Relaxed structures from a DFT study of CH2OH adsorbed on Ni-terminated δ-Ni2Si(100) (axes b < a < c)

They can include metastable forms and reference structures, such as a clean host or a free molecule. Learned potentials proposed many of the starting structures, and made any amorphous part.

A slab (CH3Ni48OSi24), relaxed in rev-vdW-DF2 with the first 32 atoms held:
77
Lattice="10.2355 0 0 -0.551 10.2207 0 0 0 22.5" pbc="T T F"
Ni 0.311 1.679 6
Ni 7.85 4.234 6
Ni 5.154 6.789 6
Ni 2.457 9.344 6
Ni 4.737 0.949 6.646
Ni 2.041 3.504 6.646
Ni 9.58 6.059 6.646
Ni 6.883 8.614 6.646
Si 9.008 0.055 6.872
Si 6.311 2.61 6.872
Si 3.615 5.165 6.872
Si 0.918 7.72 6.872
Si 2.542 1.332 7.232
Si -0.155 3.887 7.232
Si 7.384 6.443 7.232
Si 4.687 8.998 7.232
Ni 8.507 2.226 7.459
Ni 5.81 4.782 7.459
Ni 3.114 7.337 7.459
Ni 0.417 9.892 7.459
Ni 6.777 0.401 8.104
Ni 4.081 2.956 8.104
Ni 1.384 5.511 8.104
Ni 8.923 8.067 8.104
Ni 0.762 2.154 8.508
Ni 8.3 4.709 8.508
Ni 5.604 7.264 8.508
Ni 2.907 9.819 8.508
Ni 9.268 0.329 9.154
Ni 6.571 2.884 9.154
Ni 3.874 5.439 9.154
Ni 1.178 7.994 9.154
Si 2.3 3.779 9.349
Si 7.134 8.883 9.271
Si 4.991 1.225 9.358
Si 9.847 6.328 9.351
Si 8.731 2.467 9.784
Si 6.034 5.015 9.793
Si 3.336 7.575 9.795
Si 0.647 10.125 9.786
Ni 2.775 1.58 9.932
Ni 0.081 4.135 9.933
Ni 7.622 6.686 9.892
Ni 4.914 9.243 9.919
Ni 7.165 0.849 10.54
Ni 4.491 3.395 10.536
Ni 1.8 5.954 10.543
Ni 9.354 8.475 10.577
Ni 0.353 1.723 11.042
Ni 7.902 4.285 11.028
Ni 2.509 9.408 11.037
Ni 5.179 6.814 11.068
Ni 6.861 8.584 11.468
Ni 4.753 0.913 11.599
Ni 2.026 3.488 11.58
Ni 9.554 6.057 11.593
Si 8.973 0.017 12.019
Ni 8.48 2.224 12.21
Ni 5.795 4.719 12.217
Si 7.363 6.41 12.196
Ni 3.063 7.33 12.22
Ni 0.41 9.866 12.22
Si 2.541 1.32 12.259
Si 6.244 2.495 12.345
Si -0.164 3.884 12.265
Si 3.56 5.11 12.274
Si 0.811 7.647 12.344
Si 4.697 8.977 12.254
Ni 4.044 2.923 12.904
Ni 1.356 5.476 12.909
Ni 6.866 0.29 12.972
Ni 8.81 8.082 12.97
H 7.048 7.987 14.717
O 7.764 8.649 14.695
C 7.121 9.973 14.684
H 8.46 0.449 14.994
H 6.314 9.966 15.435

A slab (CH3Ni48OSi24), relaxed in rev-vdW-DF2 with the first 32 atoms held:
77
Lattice="10.2355 0 0 -0.551 10.2207 0 0 0 22.5" pbc="T T F"
Ni 0.311 1.679 6
Ni 7.85 4.234 6
Ni 5.154 6.789 6
Ni 2.457 9.344 6
Ni 4.737 0.949 6.646
Ni 2.041 3.504 6.646
Ni 9.58 6.059 6.646
Ni 6.883 8.614 6.646
Si 9.008 0.055 6.872
Si 6.311 2.61 6.872
Si 3.615 5.165 6.872
Si 0.918 7.72 6.872
Si 2.542 1.332 7.232
Si -0.155 3.887 7.232
Si 7.384 6.443 7.232
Si 4.687 8.998 7.232
Ni 8.507 2.226 7.459
Ni 5.81 4.782 7.459
Ni 3.114 7.337 7.459
Ni 0.417 9.892 7.459
Ni 6.777 0.401 8.104
Ni 4.081 2.956 8.104
Ni 1.384 5.511 8.104
Ni 8.923 8.067 8.104
Ni 0.762 2.154 8.508
Ni 8.3 4.709 8.508
Ni 5.604 7.264 8.508
Ni 2.907 9.819 8.508
Ni 9.268 0.329 9.154
Ni 6.571 2.884 9.154
Ni 3.874 5.439 9.154
Ni 1.178 7.994 9.154
Si 4.991 1.222 9.342
Si 2.301 3.772 9.341
Si 9.838 6.333 9.351
Si 7.142 8.886 9.353
Si 8.743 2.46 9.791
Si 6.036 5.02 9.787
Si 3.334 7.586 9.79
Si 0.641 10.128 9.774
Ni 0.083 4.138 9.916
Ni 7.609 6.679 9.926
Ni 4.924 9.248 9.921
Ni 2.777 1.58 9.953
Ni 7.186 0.846 10.534
Ni 1.807 5.942 10.538
Ni 9.307 8.472 10.513
Ni 4.505 3.399 10.579
Ni 7.91 4.269 11.034
Ni 5.186 6.851 11.033
Ni 2.506 9.42 11.047
Ni 0.382 1.732 11.05
Ni 4.699 0.97 11.582
Ni 2.062 3.466 11.579
Ni 9.566 6.025 11.585
Ni 6.85 8.598 11.586
Ni 0.344 9.818 12.114
Ni 8.504 2.195 12.214
Si 6.279 2.564 12.232
Si -0.126 3.853 12.249
Ni 5.822 4.795 12.192
Si 3.568 5.133 12.224
Ni 3.083 7.335 12.209
Si 7.385 6.442 12.261
Si 0.849 7.635 12.3
Si 4.652 9.025 12.256
Si 8.375 10.201 12.304
Si 2.489 1.281 12.354
Ni 6.733 0.387 12.893
Ni 1.373 5.467 12.897
Ni 8.888 8.029 12.903
Ni 4.139 3.033 12.951
C 2.525 1.303 14.307
H 2.631 0.301 14.749
H 1.614 1.784 14.691
O 3.652 2.157 14.741
H 4.417 1.572 14.908

A slab (CH3Ni48OSi24), relaxed in rev-vdW-DF2 with the first 32 atoms held:
77
Lattice="10.2355 0 0 -0.551 10.2207 0 0 0 22.5" pbc="T T F"
Ni 0.311 1.679 6
Ni 7.85 4.234 6
Ni 5.154 6.789 6
Ni 2.457 9.344 6
Ni 4.737 0.949 6.646
Ni 2.041 3.504 6.646
Ni 9.58 6.059 6.646
Ni 6.883 8.614 6.646
Si 9.008 0.055 6.872
Si 6.311 2.61 6.872
Si 3.615 5.165 6.872
Si 0.918 7.72 6.872
Si 2.542 1.332 7.232
Si -0.155 3.887 7.232
Si 7.384 6.443 7.232
Si 4.687 8.998 7.232
Ni 8.507 2.226 7.459
Ni 5.81 4.782 7.459
Ni 3.114 7.337 7.459
Ni 0.417 9.892 7.459
Ni 6.777 0.401 8.104
Ni 4.081 2.956 8.104
Ni 1.384 5.511 8.104
Ni 8.923 8.067 8.104
Ni 0.762 2.154 8.508
Ni 8.3 4.709 8.508
Ni 5.604 7.264 8.508
Ni 2.907 9.819 8.508
Ni 9.268 0.329 9.154
Ni 6.571 2.884 9.154
Ni 3.874 5.439 9.154
Ni 1.178 7.994 9.154
Si 4.989 1.216 9.269
Si 2.294 3.784 9.352
Si 9.839 6.333 9.35
Si 7.147 8.882 9.352
Si 8.737 2.464 9.783
Si 6.033 5.025 9.779
Si 3.336 7.574 9.792
Si 0.637 10.129 9.797
Ni 2.768 1.581 9.902
Ni 0.08 4.137 9.937
Ni 7.618 6.688 9.933
Ni 4.922 9.242 9.907
Ni 1.804 5.952 10.543
Ni 9.34 8.503 10.537
Ni 7.216 0.805 10.553
Ni 4.468 3.409 10.565
Ni 0.355 1.738 11.034
Ni 7.897 4.281 11.038
Ni 5.201 6.837 11.033
Ni 2.479 9.376 11.075
Ni 4.707 0.933 11.467
Ni 2.043 3.473 11.597
Ni 9.564 6.047 11.582
Ni 6.847 8.616 11.59
Si 6.284 2.578 11.973
Si 2.525 1.312 12.224
Ni 8.496 2.199 12.225
Ni 5.788 4.775 12.209
Ni 3.095 7.288 12.224
Si 4.659 8.978 12.219
Ni 0.353 9.883 12.223
Si -0.16 3.877 12.266
Si 3.546 5.065 12.327
Si 7.372 6.441 12.263
Si 0.857 7.668 12.281
Si 8.333 10.203 12.322
Ni 1.346 5.482 12.906
Ni 8.884 8.036 12.906
Ni 6.584 0.449 12.967
Ni 4.107 2.875 12.962
C 5.588 0.882 14.61
O 5.028 2.238 14.707
H 4.723 0.23 14.777
H 5.772 2.862 14.812
H 6.322 0.75 15.424

A slab (CH3Ni48OSi24), relaxed in rev-vdW-DF2 with the first 32 atoms held:
77
Lattice="10.2355 0 0 -0.551 10.2207 0 0 0 22.5" pbc="T T F"
Ni 0.311 1.679 6
Ni 7.85 4.234 6
Ni 5.154 6.789 6
Ni 2.457 9.344 6
Ni 4.737 0.949 6.646
Ni 2.041 3.504 6.646
Ni 9.58 6.059 6.646
Ni 6.883 8.614 6.646
Si 9.008 0.055 6.872
Si 6.311 2.61 6.872
Si 3.615 5.165 6.872
Si 0.918 7.72 6.872
Si 2.542 1.332 7.232
Si -0.155 3.887 7.232
Si 7.384 6.443 7.232
Si 4.687 8.998 7.232
Ni 8.507 2.226 7.459
Ni 5.81 4.782 7.459
Ni 3.114 7.337 7.459
Ni 0.417 9.892 7.459
Ni 6.777 0.401 8.104
Ni 4.081 2.956 8.104
Ni 1.384 5.511 8.104
Ni 8.923 8.067 8.104
Ni 0.762 2.154 8.508
Ni 8.3 4.709 8.508
Ni 5.604 7.264 8.508
Ni 2.907 9.819 8.508
Ni 9.268 0.329 9.154
Ni 6.571 2.884 9.154
Ni 3.874 5.439 9.154
Ni 1.178 7.994 9.154
Si 9.832 6.325 9.268
Si 4.997 1.223 9.351
Si 2.307 3.772 9.352
Si 7.135 8.893 9.351
Si 8.732 2.459 9.797
Si 6.034 5.017 9.793
Si 3.344 7.572 9.78
Si 0.641 10.134 9.783
Ni 2.778 1.58 9.936
Ni 0.081 4.126 9.901
Ni 7.615 6.69 9.906
Ni 4.919 9.244 9.933
Ni 7.19 0.841 10.537
Ni 4.497 3.398 10.543
Ni 1.815 5.921 10.566
Ni 9.302 8.526 10.553
Ni 0.368 1.725 11.034
Ni 5.197 6.838 11.033
Ni 2.5 9.392 11.039
Ni 7.879 4.256 11.075
Ni 9.565 6.026 11.465
Ni 4.725 0.931 11.582
Ni 2.009 3.504 11.596
Ni 6.885 8.578 11.589
Si 0.886 7.689 11.974
Ni 8.5 2.16 12.223
Si -0.175 3.867 12.222
Ni 5.76 4.759 12.224
Si 7.362 6.411 12.216
Ni 3.107 7.313 12.21
Ni 0.388 9.877 12.226
Si 2.53 1.325 12.266
Si 6.261 2.545 12.281
Si 3.516 5.09 12.33
Si 4.685 8.984 12.263
Si 8.39 10.145 12.324
Ni 6.747 0.359 12.906
Ni 4.052 2.915 12.906
Ni 1.299 5.531 12.962
Ni 8.976 7.869 12.966
C 9.446 6.881 14.602
O 0.599 6.405 14.707
H 8.849 5.975 14.758
H 1.174 7.187 14.821
H 9.261 7.597 15.422

A slab (CH3Ni48OSi24), relaxed in rev-vdW-DF2 with the first 32 atoms held:
77
Lattice="10.2355 0 0 -0.551 10.2207 0 0 0 22.5" pbc="T T F"
Ni 0.311 1.679 6
Ni 7.85 4.234 6
Ni 5.154 6.789 6
Ni 2.457 9.344 6
Ni 4.737 0.949 6.646
Ni 2.041 3.504 6.646
Ni 9.58 6.059 6.646
Ni 6.883 8.614 6.646
Si 9.008 0.055 6.872
Si 6.311 2.61 6.872
Si 3.615 5.165 6.872
Si 0.918 7.72 6.872
Si 2.542 1.332 7.232
Si -0.155 3.887 7.232
Si 7.384 6.443 7.232
Si 4.687 8.998 7.232
Ni 8.507 2.226 7.459
Ni 5.81 4.782 7.459
Ni 3.114 7.337 7.459
Ni 0.417 9.892 7.459
Ni 6.777 0.401 8.104
Ni 4.081 2.956 8.104
Ni 1.384 5.511 8.104
Ni 8.923 8.067 8.104
Ni 0.762 2.154 8.508
Ni 8.3 4.709 8.508
Ni 5.604 7.264 8.508
Ni 2.907 9.819 8.508
Ni 9.268 0.329 9.154
Ni 6.571 2.884 9.154
Ni 3.874 5.439 9.154
Ni 1.178 7.994 9.154
Si 2.302 3.769 9.325
Si 9.829 6.332 9.315
Si 5.003 1.217 9.352
Si 7.135 8.893 9.354
Si 3.357 7.591 9.733
Si 8.738 2.467 9.789
Si 6.043 5.031 9.789
Si 0.653 10.142 9.787
Ni 2.781 1.575 9.937
Ni 0.089 4.144 9.91
Ni 7.612 6.694 9.936
Ni 4.923 9.246 9.949
Ni 7.203 0.848 10.545
Ni 4.523 3.376 10.523
Ni 9.313 8.537 10.516
Ni 1.843 5.988 10.577
Ni 0.36 1.743 11.043
Ni 7.907 4.275 11.041
Ni 5.095 6.828 11.081
Ni 2.5 9.285 11.078
Ni 9.575 6.03 11.545
Ni 4.696 0.909 11.584
Ni 2.013 3.507 11.559
Ni 6.849 8.568 11.588
Si 0.854 7.688 12.026
Si 3.578 5.107 12.078
Ni 8.494 2.204 12.222
Ni 5.808 4.745 12.199
Ni 0.38 9.89 12.204
Si 2.521 1.324 12.27
Si 6.245 2.52 12.269
Si -0.15 3.901 12.254
Si 7.382 6.417 12.27
Si 4.652 8.961 12.28
Si 8.371 10.194 12.289
Ni 3.058 7.281 12.563
Ni 6.729 0.351 12.899
Ni 4.041 2.941 12.868
Ni 8.923 8.016 12.868
Ni 1.376 5.544 12.983
C 2.449 6.645 14.421
H 1.76 5.713 14.658
H 1.152 8.07 14.726
H 3.418 6.363 14.858
O 1.997 7.763 15.12
